Relaxed structures: amorphous Sb27As17Te50Se6

A learned potential made each cell by melting and quenching, and DFT then relaxed it at 0 K.

A cell of the glass, with its volume free (17 As, 27 Sb, 6 Se and 50 Te atoms), relaxed in r2SCAN+rVV10:
100
Lattice="15.0073 0 0 0 15.0073 0 0 0 15.0073" pbc="T T T"
Sb 14.445 1.345 0.049
Te 0.973 13.899 0.035
Te 11.455 14.85 0.101
Te 1.891 2.789 0.813
Te 5.482 14.66 0.764
Te 9.488 2.065 1.036
As 10.736 10.819 0.97
Te 13.251 11.85 1.129
Te 7.856 4.359 1.882
Te 3.709 5.809 2.035
Sb 3.338 8.76 2.119
Te 13.258 4.951 2.166
Te 0.491 8.501 2.29
Te 2.98 11.868 2.441
As 11.66 9.087 2.508
Te 6.994 9.843 2.515
Te 8.568 13.72 2.676
Sb 12.035 13.955 2.705
Te 14.077 1.019 2.83
Sb 1.181 4.585 3.044
Te 9.773 7.266 3.002
Te 6.245 2.477 3.075
As 6.422 12.324 3.44
Sb 2.006 0.588 3.535
Sb 0.45 11.103 3.521
Te 10.529 1.99 4.153
As 10.638 10.589 4.237
As 12.175 5.237 4.518
Sb 8.002 0.756 4.636
Te 4.733 0.098 4.848
Te 6.112 6.272 4.827
Se 1.839 2.824 4.886
Sb 0.85 6.839 5.078
Te 3.764 8.307 5.09
Sb 6.679 9.253 5.305
As 13.26 7.221 5.538
Te 12.788 11.288 5.462
Se 1.151 13.965 5.486
Te 9.691 8.473 5.566
Sb 3.396 12.534 5.583
Se 6.789 11.937 5.761
As 13.261 3.597 6.084
Te 1.613 10.08 6.088
As 9.566 4.52 6.343
As 11.074 2.602 6.666
Te 7.368 3.197 7.037
Te 9.588 13.727 7.259
Se 13.349 14.758 7.459
Te 1.361 5.582 7.6
Sb 5.741 5.861 7.615
Sb 5.389 0.373 7.668
Sb 13.533 5.688 7.782
As 14.887 1.558 8.093
Te 3.529 2.514 8.12
As 8.014 7.157 8.325
Te 5.278 8.724 8.315
Sb 11.897 11.766 8.335
Te 4.053 13.025 8.448
Te 10.195 5.59 8.658
Te 10.019 9.692 8.811
Sb 11.317 0.535 8.936
Sb 0.504 11.654 8.869
As 7.705 10.955 9.199
Se 13.65 9.961 9.315
Sb 1.854 0.391 9.701
Sb 8.525 2.956 9.811
Te 13.341 2.516 9.966
Sb 8.582 13.412 9.965
Te 2.416 10.269 10.369
Te 6.548 1.059 10.711
As 7.839 7 10.764
As 6.815 4.76 10.892
Te 3.304 6.073 10.891
Te 11.263 13.273 10.948
Sb 4.171 3.327 11.021
As 5.723 8.263 10.983
Te 14.892 13.585 11.076
Se 7.11 10.314 11.424
Te 12.496 7.127 11.543
Te 1.565 2.219 11.853
Te 4.197 13.696 12.03
Te 14.039 4.84 12.227
Te 10.255 2.063 12.261
Sb 0.806 8.246 12.254
Sb 1.533 11.915 12.711
Te 14.209 10.336 13.258
Te 8.357 13.241 13.344
As 7.237 4.594 13.364
Sb 7.805 1.075 13.565
Te 10.383 9.674 13.666
Sb 3.586 6.091 13.887
Te 6.337 7.045 13.937
Te 3.106 9.006 13.877
Te 5.002 3.331 13.983
Sb 3.229 0.463 14.107
As 12.054 7.662 14.078
Sb 5.758 12.401 14.08
Te 0.264 6.189 14.341
Sb 11.504 3.488 14.545
Te 10.075 5.93 14.532

A cell of the glass, with its volume free (17 As, 27 Sb, 6 Se and 50 Te atoms), relaxed in r2SCAN+rVV10:
100
Lattice="15.0372 0 0 0 15.0372 0 0 0 15.0372" pbc="T T T"
Te 3.928 13.107 0.24
As 2.35 10.962 0.252
Se 0.202 8.415 0.461
Se 7.555 11.717 0.5
Te 1.226 4.104 0.594
Te 9.403 4.222 0.645
Se 8.22 8.159 0.665
Te 6.281 1.6 0.89
Te 5.273 5.772 0.942
Se 3.994 9.386 1.047
Sb 3.172 1.971 1.364
Te 14.003 11.948 1.588
Sb 13.064 7.866 1.796
Sb 1.781 6.43 2.242
As 1.507 11.763 2.466
Te 13.366 1.231 2.708
Te 9.884 13.607 2.7
As 9.58 1.18 2.767
Sb 8.047 6.369 2.756
As 12.648 10.253 3.047
Te 4.787 3.439 3.173
Te 1.909 0.547 3.541
Te 5.987 14.253 3.617
Te 14.396 6.181 3.657
Sb 7.334 10.365 3.772
Te 4.848 11.724 3.822
Te 1.528 9.578 3.904
Te 10.213 7.694 4.001
As 11.214 4.062 4.176
Te 5.928 7.956 4.196
Sb 14.062 13.98 4.263
As 11.391 1.597 4.373
Te 2.786 4.897 4.518
As 7.877 1.596 4.557
As 14.242 10.482 4.942
Te 11.391 13.157 5.056
Sb 0.515 2.534 5.185
Te 8.764 4.016 5.23
Sb 4.292 0.722 5.414
Se 13.332 8.742 6.259
As 8.442 14.975 6.328
Te 7.767 11.245 6.415
Te 3.053 13.392 6.397
Se 14.202 0.532 6.458
Te 12.527 4.419 6.453
Sb 10.358 10.019 6.531
Te 2.354 7.473 7.138
Te 3.916 9.728 7.102
Te 5.778 5.486 7.208
Te 2.345 2.591 7.371
Sb 6.609 8.225 7.371
Te 6.374 0.819 7.71
Te 10.292 0.765 7.993
Sb 13.107 12.911 8
Sb 10.419 3.548 8.221
Te 9.621 7.692 8.169
Sb 1.519 14.988 8.217
Sb 0.083 8.724 8.429
Te 14.772 5.691 8.802
Te 0.542 11.767 8.77
Te 10.57 11.759 8.808
Sb 5.445 13.375 8.836
Te 7.123 4.486 9.443
Sb 4.142 10.377 9.904
Te 12.355 2.839 10.288
Te 6.331 8.623 10.291
Te 3.68 14.966 10.307
As 3.639 6.185 10.355
Te 12.606 9.022 10.362
Te 4.652 3.654 10.514
Sb 12.37 6.147 10.457
Sb 12.555 14.137 10.591
Sb 9.664 9.101 10.666
As 14.879 0.365 10.764
Te 7.614 13.399 10.757
Te 1.953 8.93 11.006
As 1.282 5.836 11.057
Te 1.642 3.154 11.561
Te 8.34 2.212 11.946
Sb 1.144 13.285 11.894
Te 9.343 6.508 11.957
Te 13.589 12.27 12.513
As 6.298 14.509 12.749
Sb 10.771 3.189 12.792
As 4.93 12.492 12.938
Sb 14.422 1.754 13.036
Te 3.39 6.584 12.988
Te 10.259 13.727 13.04
Te 13.469 6.107 13.082
Sb 13.895 8.998 13.138
As 6.77 10.893 13.455
Sb 3.508 3.86 13.646
As 4.982 9.234 13.903
Te 11.653 0.761 14.177
Sb 7.039 3.751 14.24
As 6.472 7.296 14.17
Te 11.358 9.807 14.172
Te 1.301 15.036 14.247
Sb 10.544 7.038 14.507
Sb 8.105 14.152 14.831

A cell of the glass, with its volume free (17 As, 27 Sb, 6 Se and 50 Te atoms), relaxed in r2SCAN+rVV10:
100
Lattice="14.9462 0 0 0 14.9462 0 0 0 14.9462" pbc="T T T"
Sb 8.309 0.274 0.33
Te 6.104 2.087 0.705
Te 10.952 2.732 0.849
Te 10.111 6.844 0.998
Te 10.694 10.991 1.046
Te 6.9 12.804 1.016
Sb 7.904 4.876 1.054
Sb 8.508 9.193 1.132
Sb 11.261 14.87 1.1
Te 3.172 3.057 1.162
Te 14.453 0.03 1.295
Te 5.785 6.772 1.277
Te 13.999 8.376 1.476
As 2.132 10.983 1.605
As 14.568 10.955 1.656
Sb 2.712 5.796 1.805
Te 14.847 4.628 2.117
Te 2.917 14.355 2.394
Sb 5.566 13.357 3.459
Se 10.637 0.006 3.648
Sb 2.991 1.88 3.764
Sb 9.442 2.371 3.846
Te 0.09 2.467 3.823
As 1.851 9.792 3.767
Te 6.29 1.11 3.888
Sb 10.897 10.781 3.916
Te 12.772 8.573 4.046
Te 8.384 9.388 4.037
Te 11.749 4.124 4.211
Sb 10.153 6.522 4.268
Se 7.61 5.064 4.424
Sb 5.796 7.166 4.387
Te 13.866 13.058 4.508
Te 3.294 5.783 4.551
Te 4.303 10.137 4.878
Sb 1.596 12.205 4.98
Te 8.07 12.947 5.606
Te 14.547 5.98 5.807
Se 9.001 2.191 6.416
Sb 14.661 0.091 6.557
Te 12.073 1.128 6.585
Sb 6.658 0.566 6.669
Te 4.992 3.153 6.812
As 2.927 9.066 6.947
Te 3.737 14.586 6.89
Te 11.508 9.924 7.029
Sb 7.598 4.674 7.135
Sb 11.545 12.812 7.053
Te 10.3 6.337 7.179
Te 6.692 11.227 7.335
Te 6.014 7.11 7.428
Sb 8.559 8.767 7.414
Sb 12.933 4.316 7.545
Te 1.072 10.895 7.477
Se 2.257 5.009 7.893
Sb 0.783 7.148 8.131
Te 13.913 13.196 8.657
Te 14.742 2.357 8.998
As 4.059 13.072 8.997
Te 4.254 9.702 9.111
Te 9.787 13.239 9.264
As 4.64 2.565 9.356
Sb 12.236 0.986 9.498
Te 13.431 6.28 9.663
Te 10.606 3.354 9.781
Se 6.665 3.622 10.033
As 2.918 4.343 10.087
Se 8.972 8.304 10.06
Sb 11.791 9.346 10.116
Te 6.228 14.17 10.059
As 2.321 13.919 10.624
Te 14.598 10.017 10.669
As 4.555 6.027 10.868
Sb 7.302 10.156 10.935
Te 2.62 7.84 11.082
Sb 11.262 11.989 11.306
Sb 14.893 4.415 11.494
As 4.607 11.363 11.973
As 2.186 11.851 11.994
Te 8.664 0.529 12.483
As 5.678 13.538 12.511
As 3.628 14.934 12.503
Sb 6.288 2.805 12.64
Te 12.57 0.829 12.725
Sb 10.598 2.904 12.687
Te 11.802 8.346 12.835
Te 9.015 11.32 12.882
Te 6.364 8.366 12.995
Te 1.24 2.053 13.056
Te 8.168 4.909 13.15
Te 0.974 6.552 13.102
As 14.249 9.123 13.138
Te 4.188 4.79 13.153
Te 12.748 4.993 13.357
As 0.226 14.229 13.797
As 2.522 13.289 14.025
As 5.015 10.302 14.204
Te 13.823 11.769 14.196
Sb 13.895 2.635 14.71
Te 2.688 9.153 14.731

A cell of the glass, with its volume free (17 As, 27 Sb, 6 Se and 50 Te atoms), relaxed in r2SCAN+rVV10:
100
Lattice="14.9375 0 0 0 14.9375 0 0 0 14.9375" pbc="T T T"
Te 0.718 9.736 0.097
As 4.026 10.547 0.152
As 6.378 11.499 0.193
Te 13.153 14.212 0.194
As 9.212 1.476 0.273
Te 14.704 1.634 0.629
Te 10.204 6.115 0.644
Te 5.689 14.212 0.639
Te 5.42 3.148 0.923
Sb 2.622 3.599 1.021
Te 11.605 3.85 1.475
Te 2.893 6.381 1.52
Sb 9.91 9.79 1.738
Te 9.62 12.636 1.801
Sb 6.297 5.708 1.963
Sb 14.172 4.908 2.103
Te 2.678 14.229 2.17
Te 13.968 12.603 2.351
Te 13.256 7.545 2.574
Te 4.09 9.907 2.643
Sb 1.295 8.834 2.804
Te 11.313 0.799 3.285
Te 7.67 8.999 3.318
Sb 0.484 0.638 3.358
Sb 6.536 13.203 3.368
Se 8.169 4.54 3.464
Te 2.132 2.986 3.809
Sb 11.601 13.013 3.929
Te 7.72 0.747 4.134
Te 4.708 5.647 4.289
As 5.457 2.004 4.594
Sb 9.588 7.337 4.551
Te 3.911 13.495 4.553
Te 0.337 10.752 4.888
Sb 14.623 4.479 5.071
As 12.744 1.648 5.329
As 6.641 4.101 5.301
Te 1.286 6.801 5.492
Te 10.89 9.764 5.616
Sb 13.651 8.412 5.679
Te 7.821 12.004 5.967
Te 12.043 5.551 6.183
Te 1.3 14.631 6.183
Te 5.676 8.347 6.451
Te 13.461 14.323 6.519
Sb 10.611 2.307 6.867
Te 8.03 6.974 6.906
Te 2.327 9.534 7.133
Sb 4.795 1.478 7.195
Sb 7.66 14.531 7.265
Te 3.344 3.92 7.452
Se 10.235 14.743 7.499
Sb 0.672 2.832 7.794
Te 3.84 11.844 7.846
Sb 6.383 10.649 8.033
Sb 10.696 8.85 8.388
Se 6.861 2.462 8.519
Te 13.561 8.806 8.524
Te 12.421 2.611 9.005
Sb 12.48 5.448 8.993
Te 3.397 7.737 9.149
Sb 6.193 4.87 9.245
Te 10.278 11.487 9.341
Te 0.302 5.186 9.391
Sb 13.036 11.992 9.659
Se 7.361 13.705 9.773
Se 8.757 5.04 9.89
As 1.115 13.758 9.922
As 1.476 1.283 9.977
As 3.863 1.38 10.583
Se 7.525 8.631 10.641
As 8.613 0.673 10.722
Te 1.237 8.307 10.834
Sb 3.689 13.585 10.78
Te 12.376 14.494 10.812
Sb 4.886 9.845 11.298
Te 11.021 7.988 11.666
Te 2.123 10.84 11.787
Te 2.788 4.556 12.043
Sb 8.505 6.631 11.969
Te 10.307 3.119 12.079
Te 5.556 4.726 12.051
Te 13.55 10.662 12.129
As 10.084 14.125 12.138
As 0.386 1.688 12.165
Sb 9.293 10.29 12.233
As 0.204 14.075 12.282
As 6.918 1.08 12.519
Te 6.351 12.042 12.565
Sb 2.911 1.78 13.074
Te 2.634 13.591 13.483
As 11.065 1.033 13.578
As 8.1 3.054 13.562
Te 14.027 5.684 13.693
Te 4.725 8.304 13.691
Sb 1.702 7.234 13.848
Te 11.594 11.528 13.919
As 7.983 14.52 14.215
Te 8.126 9.002 14.632
Sb 12.448 7.762 14.673

A cell of the glass, with its volume free (17 As, 27 Sb, 6 Se and 50 Te atoms), relaxed in r2SCAN+rVV10:
100
Lattice="14.9337 0 0 0 14.9337 0 0 0 14.9337" pbc="T T T"
Sb 9.42 2.197 0.467
Sb 6.934 6.4 0.724
Te 13.253 8.605 0.695
Te 2.523 10.493 0.871
Te 7.084 0.5 1.144
Sb 11.43 14.224 1.323
Te 4.704 3.826 1.467
Sb 2.486 1.811 1.721
Te 1.355 6.817 1.714
Sb 10.147 10.585 1.742
Sb 14.819 11.388 1.914
Sb 3.766 13.015 1.87
Sb 11.031 6.902 2.031
Sb 14.452 4.728 2.102
Se 7.996 12.036 2.086
Se 6.332 8.044 2.784
Te 1.216 13.887 2.86
Te 8.817 4.914 3.004
Te 12.032 2.113 3.171
Sb 3.097 9.077 3.415
Te 11.975 12.229 3.423
Sb 6.316 2.789 3.632
As 9.644 8.604 3.79
Se 0.93 3.482 3.9
Te 4.841 0.299 4.064
Sb 7.27 10.72 4.225
Te 12.984 6.386 4.254
Te 0.557 10.043 4.349
As 7.752 6.946 4.438
Sb 10.036 0.389 4.527
Te 4.497 11.464 4.476
Te 4.597 4.844 4.648
Sb 14.214 1.705 5.035
Sb 11.062 4.402 5.369
As 2.847 0.979 5.668
Te 11.164 9.537 5.661
Se 8.138 12.545 5.915
Sb 0.831 6.686 6.005
As 2.41 13.518 6.245
Te 8.887 2.227 6.302
Te 11.927 14.313 6.339
Te 3.376 7.93 6.525
Se 7.158 9.041 6.92
Te 13.292 3.486 7.059
Te 14.462 11.621 7.314
Sb 4.286 5.332 7.397
Te 10.301 6.244 7.48
Te 1.6 4.462 7.58
As 7.774 5.639 7.577
Sb 9.088 10.725 7.552
Te 4.359 1.751 7.714
As 0.455 14.095 7.707
Te 14.033 7.956 7.849
Sb 11.146 1.403 8.247
As 3.893 13.414 8.237
Te 3.621 10.793 8.51
As 6.902 7.565 8.945
Te 7.007 3.793 9.337
Te 2.197 1.571 9.439
Te 12.575 11.393 9.412
Te 9.285 14.569 9.512
Te 6.959 11.941 9.598
As 1.949 13.871 9.717
As 1.338 10.934 9.789
Te 13.566 0.658 10.08
As 0.284 8.652 10.073
Te 8.955 8.23 10.428
Te 10.791 3.77 10.528
Te 2.206 6.93 10.548
As 5.679 9.926 10.783
Te 14.74 4.287 11.133
Sb 8.491 1.841 11.193
As 8.783 11.743 11.501
Sb 12.616 13.322 11.504
Sb 6.119 5.616 11.587
Te 12.579 7.219 11.697
Te 6.014 0.024 11.778
Te 3.898 3.967 11.852
As 4.439 11.763 11.952
Sb 12.718 2.537 12.264
As 7.647 9.706 12.377
Te 2.062 10.638 12.352
Sb 10.153 5.732 12.782
As 1.411 7.31 13.033
Te 10.169 0.582 13.176
As 14.341 5.853 13.19
Te 12.267 9.607 13.215
Te 14.875 13.114 13.356
Sb 7.732 13.364 13.457
Te 7.728 3.955 13.627
Te 5.073 7.6 13.857
Sb 5.4 1.757 14.095
Sb 2.911 5.453 14.286
Te 5.688 11.405 14.262
Te 10.802 12.185 14.36
Te 0.958 3.14 14.636
Se 3.318 0.132 14.719
Te 11.662 4.293 14.713
Te 9.201 7.975 14.819
Te 13.74 0.233 14.916

A cell of the glass, with its volume free (17 As, 27 Sb, 6 Se and 50 Te atoms), relaxed in r2SCAN+rVV10:
100
Lattice="14.8843 0 0 0 14.8843 0 0 0 14.8843" pbc="T T T"
Te 2.739 11.035 0.171
As 7.713 7.696 0.317
Sb 9.397 12.32 0.542
Sb 3.645 4.801 0.906
Te 10.711 5.586 1.018
Te 0.136 5.988 1.034
Te 4.015 14.825 1.065
Te 6.724 11.353 1.343
Te 6.411 4.027 1.351
Sb 13.005 3.951 1.355
Sb 10.837 1.462 1.495
Sb 12.616 9.259 2.039
Te 3.78 7.362 2.166
Sb 1.403 1.053 2.42
Te 0.171 13.1 2.565
Te 11.179 11.558 2.876
Te 9.004 14.725 3.003
As 13.64 0.459 3.062
Te 0.362 9.564 3.084
Sb 6.832 6.981 3.304
Te 2.354 3.826 3.383
Sb 4.947 14.027 3.909
Te 6.181 1.809 4.034
As 12.809 3.851 4.112
Te 9.593 7.367 4.192
Te 10.148 3.662 4.319
Te 6.248 9.498 4.303
As 12.95 6.307 4.498
Te 2.871 11.619 4.707
As 0.506 6.428 4.856
Sb 9.11 9.973 5.082
Te 2.668 0.192 5.27
Te 10.204 1.019 5.304
Se 13.873 0.058 5.402
As 3.052 8.986 5.401
Sb 3.978 2.779 5.484
Te 6.116 5.367 5.615
As 0.518 8.792 5.617
Sb 13.307 12.329 5.612
Te 6.508 12.925 6.208
Te 11.913 9.26 6.408
Sb 11.773 6.314 6.92
Sb 7.347 0.847 6.998
Te 3.57 6.206 6.952
As 0.988 5.672 7.169
Te 10.978 12.821 7.222
Sb 3.826 12.276 7.344
Te 0.68 3.065 7.356
Se 0.243 12.015 7.504
Sb 8.158 6.953 7.618
Se 7.979 9.679 7.579
As 3.963 9.568 7.657
Te 11.574 3.268 8.061
Te 8.097 3.788 8.104
Se 4.983 1.07 8.404
Te 13.939 6.821 8.668
Sb 10.407 10.164 8.801
As 1.823 9.408 8.908
Te 12.521 14.609 9.087
Sb 5.289 3.862 9.16
Te 8.802 0.026 9.304
Te 6.168 12.145 9.596
Sb 13.774 3.719 9.651
Te 10.257 7.132 9.748
Sb 2.048 1.094 9.799
Te 6.323 6.84 9.82
Sb 14.288 12.582 9.887
Te 2.598 7.3 10.315
Sb 6.299 14.87 10.643
As 8.71 3.635 10.677
Te 12.917 10.176 10.683
Te 2.324 11.357 10.697
Te 14.314 1.094 11.037
Se 9.233 11.509 11.01
Te 2.696 3.463 11.099
As 8.393 6.061 11.347
Se 6.437 3.153 11.418
Te 4.887 10.635 11.545
Te 3.131 14.409 12.053
As 11.216 11.575 12.308
Sb 10.486 0.892 12.566
Te 12.371 3.345 12.673
Te 12.485 7.279 12.756
Te 1.554 8.113 12.777
Te 8.192 9.182 12.966
Te 8.108 13.749 12.971
Sb 14.858 5.77 13.091
Te 4.84 6.237 13.172
As 10.769 5.37 13.254
Sb 3.312 1.825 13.728
As 7.2 5.483 14.103
As 10.369 10.07 14.138
Sb 4.974 12.656 14.28
As 9.243 2.434 14.376
Te 13.848 10.249 14.527
Te 0.607 1.809 14.588
Te 11.959 14.427 14.616
Te 7.097 0.934 14.666
Sb 0.467 12.704 14.661
Sb 5.197 8.589 14.855
